Relaxed structures from a DFT study of these cases:
- bis(tert-butylimido)bis(dimethylamido)molybdenum adsorbed on a full inhibitor layer of butylphosphonic acid (bound by BuPO3H2 + OH* → PC4H10O3* + H2O; 5.4 per nm²) on amorphous Al2O3 with 7.2 OH per nm²
- the reaction [C4H9O3P]H* + Mo(NtBu)2(NMe2)2 → [C4H9O3P]Mo(NtBu)2(NMe2)* + HNMe2 (Mo(NtBu)2(NMe2)2 = bis(tert-butylimido)bis(dimethylamido)molybdenum) at a full inhibitor layer of butylphosphonic acid (bound by BuPO3H2 + OH* → PC4H10O3* + H2O; 5.4 per nm²) on amorphous Al2O3 with 7.2 OH per nm²
- the reaction O-H* + Mo(NtBu)2(NMe2)2 → O-Mo(NtBu)2(NMe2)* + HNMe2 (Mo(NtBu)2(NMe2)2 = bis(tert-butylimido)bis(dimethylamido)molybdenum) at a full inhibitor layer of butylphosphonic acid (bound by BuPO3H2 + OH* → PC4H10O3* + H2O; 5.4 per nm²) on amorphous Al2O3 with 7.2 OH per nm²
- bis(tert-butylimido)bis(dimethylamido)molybdenum adsorbed on a full inhibitor layer of butylphosphonic acid (bound by BuPO3H2 + OH* → PC4H10O3* + H2O; 5.4 per nm²), less one molecule per cell, on amorphous Al2O3 with 7.2 OH per nm²
- the reaction O-H* + Mo(NtBu)2(NMe2)2 → O-Mo(NtBu)2(NMe2)* + HNMe2 (Mo(NtBu)2(NMe2)2 = bis(tert-butylimido)bis(dimethylamido)molybdenum) at a full inhibitor layer of butylphosphonic acid (bound by BuPO3H2 + OH* → PC4H10O3* + H2O; 5.4 per nm²), less one molecule per cell, on amorphous Al2O3 with 7.2 OH per nm²
- the reaction [C4H9O3P]H* + Mo(NtBu)2(NMe2)2 → [C4H9O3P]Mo(NtBu)2(NMe2)* + HNMe2 (Mo(NtBu)2(NMe2)2 = bis(tert-butylimido)bis(dimethylamido)molybdenum) at a full inhibitor layer of butylphosphonic acid (bound by BuPO3H2 + OH* → PC4H10O3* + H2O; 5.4 per nm²), less one molecule per cell, on amorphous Al2O3 with 7.2 OH per nm²

They can include metastable forms and reference structures, such as a clean host or a free molecule. Learned potentials proposed many of the starting structures, and made any amorphous part.

A slab (Al36C36H98MoN4O73P6), relaxed in r2SCAN+rVV10 with the first 52 atoms held:
254
Lattice="10.3634 0 0 -0.0736 10.699 0 0 0 37.5" pbc="T T F"
H 0.559 4.656 6
H 9.607 0.713 6.199
H 5.632 10.403 6.731
O 0.467 5.129 6.829
O 9.748 10.666 6.761
H 9.216 6.821 7.071
O 5.081 10.394 7.52
H 5.85 3.325 7.611
H 1.074 0.032 7.696
O 8.667 6.339 7.703
O 9.895 2.857 7.856
O 7.309 9.059 7.923
O 7.394 1.112 8.008
O 5.21 2.731 8.013
O 2.407 3.369 8.13
Al 9.449 4.684 8.081
Al 1.776 5.05 8.104
O 2.843 6.349 8.106
Al 8.641 10.293 8.097
O 1.708 0.529 8.281
Al 1.059 2.227 8.485
Al 5.694 1.061 8.626
O 7.882 4.029 8.639
O 9.609 8.793 8.656
Al 8.473 2.212 8.85
Al 5.698 9.097 8.78
Al 8.071 7.672 8.858
O 3.776 9.044 9.201
Al 3.864 3.176 9.336
O 0.419 4.942 9.326
O 9.387 0.712 9.424
Al 3.141 7.388 9.432
O 4.031 1.361 9.509
O 6.329 7.542 9.528
Al 2.936 10.63 9.5
O 5.972 10.427 9.972
Al 6.879 4.149 10.114
O 0.801 2.328 10.245
O 5.134 4.168 10.174
Al 10.305 8.272 10.16
O 1.593 7.613 10.329
O 9.011 7.104 10.36
O 7.605 2.534 10.503
O 2.728 4.054 10.619
Al 0.226 0.58 10.739
O 4.096 6.629 10.674
Al 0.954 4.024 10.782
O 1.936 10.629 10.955
O 7.274 5.504 11.122
Al 5.875 6.843 11.183
O 9.971 9.604 11.252
Al 4.009 4.947 11.604
Al 8.895 5.936 11.692
Al 5.898 10.203 11.7
O 10.03 4.523 11.916
Al 8.244 1.918 12.027
Al 1.997 7.267 12.113
O 6.281 8.476 12.196
O 4.414 0.132 12.333
O 9.904 1.358 12.26
O 7.228 0.5 12.525
O 4.566 3.439 12.595
O 2.455 5.602 12.591
O 5.234 5.925 12.636
Al 2.538 10.329 12.646
O 0.32 7.482 12.715
Al 10.069 9.157 12.92
Al 4.158 1.792 13.054
O 7.744 3.21 13.127
O 2.796 8.54 13.112
O 2.479 1.447 13.279
O 8.609 6.007 13.432
O 0.888 10.272 13.486
Al 6.058 3.518 13.638
Al 0.744 1.348 13.782
Al 9.449 4.366 13.785
Al 7.005 8.495 13.852
O 8.738 8.649 13.932
O 5.544 1.858 14.184
Al 6.926 0.791 14.286
Al 2.143 5.308 14.319
O 10.298 2.82 14.376
Al 5.079 6.037 14.361
O 0.441 5.454 14.548
Al 9.797 6.981 14.456
O 6.235 9.882 14.699
O 3.406 6.535 14.837
O 5.878 4.627 14.917
O 6.187 7.32 14.912
Al 2.704 8.199 15.047
O 2.751 3.934 15.249
O 0.907 8.044 15.234
O 8.288 1.122 15.255
O 3.448 9.944 15.311
O 8.507 4.174 15.438
H 7.565 4.459 15.442
H 2.732 10.597 15.518
O 1.211 0.812 15.65
Al 9.116 2.575 15.701
H 6.653 6.951 15.698
Al 5.105 10.099 16.027
O 8.927 7.004 16.065
H 0.589 8.298 16.11
H 8.94 10.556 16.163
O 5.732 0.907 16.672
P 3.046 3.84 16.755
O 9.633 10.257 16.826
P 0.394 0.741 16.925
O 2.946 7.98 16.972
O 3.032 2.337 17.131
O 4.391 4.434 17.126
O 9.993 2.059 17.163
O 6.976 5.896 17.155
O 5.212 8.952 17.324
H 1.74 5.715 17.409
P 8.46 6.384 17.396
O 6.708 3.047 17.574
H 0.861 4.22 17.66
C 1.843 4.683 17.76
H 3.752 2.129 17.878
Al 5.946 4.665 17.879
H 2.397 0.308 18.033
P 6.058 1.704 17.964
O 9.292 5.335 18.021
P 4.114 8.049 17.961
H 8.11 8.703 17.953
C 1.358 0.319 18.361
H 8.21 0.807 18.418
O 4.733 6.741 18.418
C 8.281 7.793 18.529
H 1.003 9.996 18.625
H 6.824 10.385 18.747
O 4.795 1.868 18.778
H 0.037 8.072 18.777
C 7.229 0.719 18.888
H 7.383 7.626 19.135
H 1.165 2.297 19.186
C 2.388 4.667 19.196
H 3.347 5.169 19.175
H 2.846 9.58 19.279
C 9.516 7.907 19.409
H 2.602 3.64 19.504
C 3.573 8.812 19.498
C 1.195 1.272 19.551
O 5.922 4.528 19.699
H 9.995 4.463 19.702
H 4.673 6.591 19.836
H 1.291 6.362 19.885
H 9.686 6.938 19.88
H 0.23 1.09 20.027
H 3.277 1.21 20.03
H 8.979 2.35 19.993
H 3.041 8.019 20.036
H 9.347 9.964 20.015
H 4.839 10.443 20.064
C 1.526 5.354 20.242
H 5.644 8.89 20.185
C 7.292 1.045 20.378
C 4.693 9.405 20.366
C 2.329 1.08 20.55
C 9.448 8.98 20.481
C 0.246 4.613 20.588
H 6.285 1.256 20.747
H 7.748 6.31 20.744
C 8.229 2.186 20.769
H 7.673 3.123 20.823
H 1.215 9.097 20.781
H 2.304 0.05 20.899
H 7.621 0.139 20.892
O 4.702 6.362 20.869
H 0.471 3.649 21.042
P 5.691 5.178 21.06
H 2.148 5.476 21.136
H 8.538 8.833 21.077
H 10.006 5.177 21.306
C 0.316 8.947 21.375
H 2.474 3.033 21.516
C 7.258 5.86 21.611
C 2.329 1.982 21.77
H 7.898 5.021 21.895
H 0.429 7.974 21.859
C 4.376 9.312 21.857
H 9.606 1.04 21.983
H 3.335 9.596 22.043
C 8.909 1.875 22.097
H 4.459 8.265 22.134
O 5.179 4.262 22.18
H 0.297 9.713 22.156
H 1.404 1.899 22.349
H 6.731 7.811 22.318
H 3.15 1.699 22.43
H 9.467 2.726 22.492
H 6.336 10.002 22.505
H 5.139 0.515 22.644
H 2.664 7.082 22.597
C 7.125 6.884 22.742
H 9.253 7.134 22.686
C 5.281 10.147 22.749
H 8.179 1.56 22.85
H 0.835 5.592 22.956
H 6.37 2.489 23.283
C 8.459 7.159 23.435
H 1.161 3.955 23.524
H 6.389 6.555 23.487
H 8.417 9.324 23.457
C 2.998 6.713 23.573
H 7.502 4.484 23.72
C 1.357 5.006 23.716
N 2.772 5.29 23.683
H 4.055 6.953 23.673
H 5.148 9.872 23.798
H 2.356 0.392 24.11
H 8.685 6.344 24.133
N 6.299 2.844 24.236
Mo 4.276 4.118 24.153
C 8.502 8.495 24.165
H 2.436 7.26 24.349
H 8.393 3.151 24.487
C 7.456 3.716 24.483
H 0.696 2.208 24.717
H 0.929 5.283 24.694
H 9.441 8.622 24.71
N 3.345 2.786 24.803
H 7.68 8.588 24.879
H 5.482 1.072 25.011
C 2.705 0.444 25.141
H 7.26 1.141 25.072
H 3.724 0.06 25.179
C 6.335 1.721 25.177
H 7.318 4.2 25.448
N 4.941 5.092 25.449
C 2.626 1.882 25.673
C 1.147 2.301 25.705
H 5.395 7.689 25.792
H 2.004 10.491 25.754
H 1.046 3.332 26.044
H 6.287 2.122 26.19
H 6.858 6.779 26.194
H 0.607 1.647 26.394
H 3.125 6.79 26.436
C 5.854 7.035 26.537
C 5.015 5.765 26.718
H 4.24 1.667 27.112
C 3.187 1.945 27.096
C 3.595 6.134 27.168
H 2.983 5.235 27.261
H 3.086 2.953 27.498
H 6.7 4.629 27.497
H 5.936 7.581 27.48
H 2.639 1.256 27.745
C 5.669 4.861 27.77
H 5.118 3.926 27.866
H 3.623 6.645 28.133
H 5.681 5.36 28.742

A slab (Al36C34H91MoN3O73P6), relaxed in r2SCAN+rVV10 with the first 52 atoms held:
244
Lattice="10.3634 0 0 -0.0736 10.699 0 0 0 37.5" pbc="T T F"
H 0.559 4.656 6
H 9.607 0.713 6.199
H 5.632 10.403 6.731
O 0.467 5.129 6.829
O 9.748 10.666 6.761
H 9.216 6.821 7.071
O 5.081 10.394 7.52
H 5.85 3.325 7.611
H 1.074 0.032 7.696
O 8.667 6.339 7.703
O 9.895 2.857 7.856
O 7.309 9.059 7.923
O 7.394 1.112 8.008
O 5.21 2.731 8.013
O 2.407 3.369 8.13
Al 9.449 4.684 8.081
Al 1.776 5.05 8.104
O 2.843 6.349 8.106
Al 8.641 10.293 8.097
O 1.708 0.529 8.281
Al 1.059 2.227 8.485
Al 5.694 1.061 8.626
O 7.882 4.029 8.639
O 9.609 8.793 8.656
Al 8.473 2.212 8.85
Al 5.698 9.097 8.78
Al 8.071 7.672 8.858
O 3.776 9.044 9.201
Al 3.864 3.176 9.336
O 0.419 4.942 9.326
O 9.387 0.712 9.424
Al 3.141 7.388 9.432
O 4.031 1.361 9.509
O 6.329 7.542 9.528
Al 2.936 10.63 9.5
O 5.972 10.427 9.972
Al 6.879 4.149 10.114
O 0.801 2.328 10.245
O 5.134 4.168 10.174
Al 10.305 8.272 10.16
O 1.593 7.613 10.329
O 9.011 7.104 10.36
O 7.605 2.534 10.503
O 2.728 4.054 10.619
Al 0.226 0.58 10.739
O 4.096 6.629 10.674
Al 0.954 4.024 10.782
O 1.936 10.629 10.955
O 7.274 5.504 11.122
Al 5.875 6.843 11.183
O 9.971 9.604 11.252
Al 4.009 4.947 11.604
Al 8.896 5.94 11.694
Al 5.9 10.203 11.701
O 10.033 4.527 11.917
Al 8.244 1.918 12.028
Al 1.992 7.262 12.107
O 6.283 8.472 12.192
O 4.416 0.132 12.332
O 9.905 1.36 12.259
O 7.227 0.501 12.526
O 4.57 3.438 12.598
O 2.463 5.605 12.6
O 5.232 5.928 12.64
Al 2.538 10.336 12.642
O 0.314 7.476 12.701
Al 10.071 9.153 12.921
Al 4.161 1.791 13.058
O 7.743 3.209 13.126
O 2.788 8.541 13.098
O 2.48 1.451 13.273
O 8.607 6.006 13.435
O 0.889 10.274 13.483
Al 6.06 3.516 13.639
Al 0.745 1.35 13.782
Al 9.462 4.367 13.783
Al 7.007 8.484 13.847
O 8.739 8.643 13.932
O 5.546 1.855 14.193
Al 6.933 0.787 14.291
Al 2.148 5.321 14.33
O 10.304 2.823 14.375
Al 5.076 6.045 14.365
O 0.444 5.461 14.547
Al 9.791 6.981 14.459
O 6.232 9.872 14.68
O 5.882 4.63 14.917
O 3.405 6.562 14.852
O 6.191 7.319 14.92
Al 2.676 8.225 15.011
O 8.31 1.117 15.24
O 0.883 8.062 15.202
O 2.756 3.954 15.263
O 3.442 9.963 15.271
O 8.516 4.18 15.427
H 7.577 4.469 15.409
H 2.724 10.609 15.506
O 1.23 0.814 15.65
Al 9.118 2.576 15.702
H 6.647 6.936 15.71
Al 5.095 10.093 15.996
O 8.958 6.999 16.087
H 0.572 8.325 16.079
H 8.967 10.555 16.182
O 5.806 0.848 16.666
P 3.071 3.843 16.765
O 9.66 10.268 16.846
P 0.419 0.759 16.932
O 2.835 8.061 16.959
O 3.059 2.338 17.124
O 4.428 4.422 17.113
O 6.969 5.915 17.125
O 10.012 2.073 17.155
O 5.128 8.972 17.322
P 8.462 6.372 17.405
O 6.789 2.982 17.491
H 1.848 5.739 17.481
H 0.887 4.283 17.667
Al 6.03 4.576 17.776
C 1.892 4.691 17.798
P 6.116 1.664 17.946
H 3.803 2.125 17.859
P 3.991 8.13 17.948
O 9.253 5.293 18.036
H 8.033 8.665 17.981
H 2.431 0.38 18.056
O 4.584 6.768 18.345
C 1.389 0.346 18.368
H 8.263 0.829 18.495
C 8.273 7.764 18.549
H 1.061 10.006 18.588
O 4.842 1.87 18.729
H 0.024 8.141 18.731
H 6.893 10.391 18.837
C 7.272 0.737 18.942
C 2.402 4.598 19.244
H 7.412 7.551 19.195
H 0.993 2.269 19.27
H 3.427 4.952 19.257
H 4.672 6.653 19.426
C 9.528 7.954 19.389
H 2.752 9.576 19.353
C 3.496 8.814 19.523
C 1.166 1.243 19.594
H 2.455 3.553 19.555
O 5.967 4.552 19.567
H 9.979 4.676 19.864
H 1.429 6.399 19.878
H 9.751 7.013 19.896
H 9.237 10.016 19.891
H 2.999 7.988 20.042
H 0.25 0.925 20.095
H 3.233 1.563 20.122
H 4.777 10.43 20.096
H 5.574 8.867 20.186
H 9.171 2.151 20.349
C 1.617 5.396 20.276
C 7.275 1.133 20.421
H 7.807 3.221 20.371
C 9.406 9.07 20.412
C 4.63 9.386 20.382
C 2.326 1.169 20.582
H 6.256 1.363 20.739
C 0.305 4.759 20.705
H 7.977 5.958 20.717
O 4.835 6.453 20.744
H 1.155 9.368 20.709
H 2.531 0.124 20.797
C 8.186 2.29 20.796
P 5.73 5.245 20.912
H 7.586 0.257 20.996
H 8.508 8.899 21.017
H 0.469 3.765 21.119
H 2.272 5.527 21.142
C 0.266 9.184 21.306
H 10.179 5.351 21.482
C 7.333 5.715 21.567
H 2.124 2.953 21.81
C 2.076 1.868 21.907
H 0.452 8.259 21.855
C 4.33 9.286 21.877
O 5.106 4.26 21.959
H 7.766 4.828 22.033
H 0.178 9.996 22.032
H 6.973 7.781 22.051
H 3.289 9.568 22.075
H 4.429 8.238 22.172
H 1.094 1.614 22.32
C 8.313 2.387 22.311
H 9.398 7.084 22.446
H 5.161 0.523 22.498
H 6.302 9.947 22.491
H 2.833 1.58 22.64
H 9.001 3.178 22.616
C 7.284 6.868 22.568
H 8.692 1.446 22.727
C 5.252 10.161 22.705
H 7.34 2.581 22.775
H 1.101 6.38 23.011
H 2.794 6.85 23.166
C 8.639 7.074 23.231
H 6.519 6.669 23.322
H 8.509 9.226 23.445
H 0.38 4.168 23.616
C 1.993 6.279 23.637
Mo 4.234 4.42 23.761
N 2.346 4.874 23.758
H 5.1 9.997 23.769
H 8.871 6.2 23.854
C 8.755 8.351 24.052
C 1.247 4.088 24.281
H 1.529 3.041 24.359
H 9.772 8.488 24.429
H 3.585 0.374 24.564
H 6.184 1.05 24.569
N 4.29 2.897 24.607
H 1.774 6.716 24.623
H 5.89 8.16 24.659
N 4.886 5.69 24.765
H 8.081 8.347 24.911
H 4.183 8.247 25.096
H 0.945 4.457 25.273
C 5.177 7.982 25.461
C 3.555 0.815 25.559
C 6.004 1.48 25.551
H 2.541 1.178 25.742
C 4.557 1.97 25.684
H 6.692 2.317 25.69
H 7.339 6.257 25.664
C 5.2 6.517 25.905
H 3.783 0.04 26.295
H 6.215 0.724 26.312
H 5.428 8.637 26.3
C 6.584 6.137 26.441
H 3.146 6.575 26.593
H 6.593 5.095 26.767
C 4.372 2.644 27.043
C 4.132 6.323 26.988
H 3.371 3.071 27.125
H 5.106 3.437 27.178
H 4.109 5.296 27.342
H 6.852 6.771 27.29
H 4.504 1.912 27.844
H 4.343 6.981 27.835

A slab (Al36C32H89MoN4O71P5), relaxed in r2SCAN+rVV10 with the first 52 atoms held:
238
Lattice="10.3634 0 0 -0.0736 10.699 0 0 0 35" pbc="T T F"
H 0.559 4.656 6
H 9.607 0.713 6.199
H 5.632 10.403 6.731
O 0.467 5.129 6.829
O 9.748 10.666 6.761
H 9.216 6.821 7.071
O 5.081 10.394 7.52
H 5.85 3.325 7.611
H 1.074 0.032 7.696
O 8.667 6.339 7.703
O 9.895 2.857 7.856
O 7.309 9.059 7.923
O 7.394 1.112 8.008
O 5.21 2.731 8.013
O 2.407 3.369 8.13
Al 9.449 4.684 8.081
Al 1.776 5.05 8.104
O 2.843 6.349 8.106
Al 8.641 10.293 8.097
O 1.708 0.529 8.281
Al 1.059 2.227 8.485
Al 5.694 1.061 8.626
O 7.882 4.029 8.639
O 9.609 8.793 8.656
Al 8.473 2.212 8.85
Al 5.698 9.097 8.78
Al 8.071 7.672 8.858
O 3.776 9.044 9.201
Al 3.864 3.176 9.336
O 0.419 4.942 9.326
O 9.387 0.712 9.424
Al 3.141 7.388 9.432
O 4.031 1.361 9.509
O 6.329 7.542 9.528
Al 2.936 10.63 9.5
O 5.972 10.427 9.972
Al 6.879 4.149 10.114
O 0.801 2.328 10.245
O 5.134 4.168 10.174
Al 10.305 8.272 10.16
O 1.593 7.613 10.329
O 9.011 7.104 10.36
O 7.605 2.534 10.503
O 2.728 4.054 10.619
Al 0.226 0.58 10.739
O 4.096 6.629 10.674
Al 0.954 4.024 10.781
O 1.936 10.629 10.955
O 7.274 5.504 11.122
Al 5.875 6.843 11.183
O 9.971 9.604 11.252
Al 4.009 4.947 11.604
Al 8.912 5.923 11.704
Al 5.871 10.232 11.698
O 10.039 4.515 11.927
Al 8.255 1.917 12.028
Al 2.002 7.26 12.108
O 6.247 8.497 12.173
O 9.903 1.352 12.27
O 4.414 0.177 12.371
O 7.189 0.536 12.537
O 4.593 3.428 12.571
O 2.468 5.604 12.619
O 5.245 5.899 12.625
O 0.306 7.453 12.691
Al 2.542 10.34 12.658
Al 10.088 9.155 12.911
Al 4.143 1.819 13.133
O 7.786 3.241 13.122
O 2.786 8.542 13.078
O 2.463 1.467 13.32
Al 6.094 3.555 13.545
O 8.612 5.97 13.46
O 0.895 10.274 13.476
Al 0.731 1.33 13.832
Al 6.998 8.549 13.806
Al 9.374 4.325 13.866
O 8.724 8.654 13.857
Al 6.878 0.79 14.305
O 5.562 1.944 14.253
Al 5.023 6.113 14.321
O 10.25 2.791 14.429
Al 2.15 5.3 14.356
Al 9.818 6.985 14.397
O 0.428 5.423 14.612
O 6.214 9.887 14.709
O 5.915 4.695 14.832
O 6.201 7.328 14.8
O 3.388 6.584 14.853
O 3.011 3.973 15.135
Al 2.659 8.236 15.072
O 0.859 8.077 15.152
O 3.447 9.939 15.231
O 8.24 1.062 15.273
O 8.359 4.055 15.608
H 2.772 10.578 15.56
O 1.121 0.729 15.69
H 6.464 7.221 15.737
Al 9.079 2.481 15.755
O 8.959 7.199 16.02
H 0.526 8.361 16.014
Al 5.078 9.933 16.065
H 8.845 10.502 16.238
Al 6.657 4.361 16.435
P 3.446 3.624 16.599
O 3.329 2.09 16.73
H 4.24 1.544 16.791
O 5.327 0.71 16.904
O 9.54 10.196 16.886
P 0.325 0.66 16.984
O 4.85 4.081 16.951
H 9.303 4.657 16.963
O 2.774 8.1 16.956
O 5.219 8.495 17.019
O 7.04 6.008 17.085
O 9.964 2.002 17.218
H 1.255 4.072 17.26
P 8.48 6.521 17.285
H 2.334 5.443 17.563
O 7.199 3.249 17.731
C 2.228 4.359 17.67
O 9.43 5.334 17.675
H 5.579 1.015 17.828
P 4.019 7.905 17.878
H 1.483 9.869 18.276
C 1.244 0.209 18.427
O 4.286 6.529 18.36
H 2.145 0.826 18.466
H 7.948 8.476 18.491
C 8.577 7.603 18.687
H 9.614 7.958 18.716
H 5.31 4.949 18.945
H 3.636 10.049 18.86
P 6.53 3.057 19.119
C 2.31 3.969 19.148
O 5.613 1.877 19.158
H 2.05 2.91 19.258
C 3.871 9.058 19.256
H 3.333 4.074 19.52
H 0.381 4.829 19.503
H 5.973 9.47 19.506
O 5.869 4.431 19.563
H 9.713 10.58 19.558
C 0.399 0.36 19.699
H 0.2 1.423 19.869
H 3.017 8.74 19.862
C 1.359 4.818 19.988
H 1.72 5.854 19.978
H 7.119 6.733 20.017
C 8.198 6.912 20
H 8.641 3.583 20.119
H 8.673 5.928 20.054
C 5.121 9.17 20.129
H 8.206 1.882 20.283
C 7.819 2.903 20.362
H 5.366 8.19 20.554
H 4.738 0.46 20.786
H 1.139 9.381 20.763
C 1.009 10.458 20.921
H 2.089 0.179 21.018
H 8.214 8.748 21.109
C 8.628 7.739 21.203
H 9.719 7.851 21.184
C 4.936 10.202 21.239
H 3.861 5.734 21.254
H 0.807 3.308 21.439
C 1.21 4.326 21.42
H 7.082 0.071 21.462
C 7.256 3.178 21.758
H 6.992 4.235 21.823
H 6.317 2.626 21.885
H 5.49 5.892 21.894
H 4.1 9.899 21.877
H 2.16 4.318 21.957
H 0.523 4.961 21.988
C 4.487 5.516 22.133
H 9.559 10.334 22.107
C 6.191 10.386 22.079
C 0.222 10.698 22.2
H 4.555 4.437 22.26
H 3.071 7.752 22.276
H 0.252 1.063 22.437
C 8.199 7.123 22.525
H 6.522 9.444 22.525
H 2.71 2.113 22.649
H 8.601 6.111 22.635
H 7.111 7.051 22.594
H 9.144 3.354 22.778
H 6.107 0.398 22.894
H 8.422 1.759 22.883
C 8.191 2.829 22.906
H 4.702 8.065 22.894
C 3.753 7.564 23.123
H 0.677 10.187 23.051
H 4.288 1.638 23.288
N 3.955 6.147 23.321
H 8.549 7.712 23.374
H 2.898 0.552 23.468
C 3.213 1.598 23.469
H 3.329 8.032 24.012
H 0.555 7.784 24.129
H 0.892 2.901 24.242
C 7.569 3.198 24.245
H 7.353 4.269 24.293
H 6.618 2.676 24.389
H 10.036 5.387 24.49
C 2.879 2.255 24.812
N 3.433 3.584 24.805
H 0.94 1.299 25.007
C 1.366 2.305 25.025
Mo 3.485 5.323 25.042
H 8.224 2.951 25.084
C 0.506 7.942 25.209
H 9.898 8.376 25.458
H 1.286 8.653 25.49
C 9.975 5.621 25.554
N 1.999 6.094 25.576
H 4.625 1.419 25.796
H 8.987 6.043 25.761
C 3.544 1.468 25.948
C 0.715 6.61 25.945
H 3.152 0.448 25.981
H 1.14 2.767 25.988
H 10.081 4.692 26.115
H 5.717 3.768 26.439
N 4.846 5.669 26.424
H 6.861 5.095 26.702
H 4.162 7.632 26.725
H 3.35 1.95 26.907
C 5.841 4.74 26.911
H 5.91 7.423 26.922
C 4.931 6.951 27.091
C 0.693 6.843 27.461
H 1.478 7.544 27.748
H 10.092 7.25 27.773
H 5.757 4.616 28.001
H 0.864 5.902 27.986
H 4.8 6.841 28.178
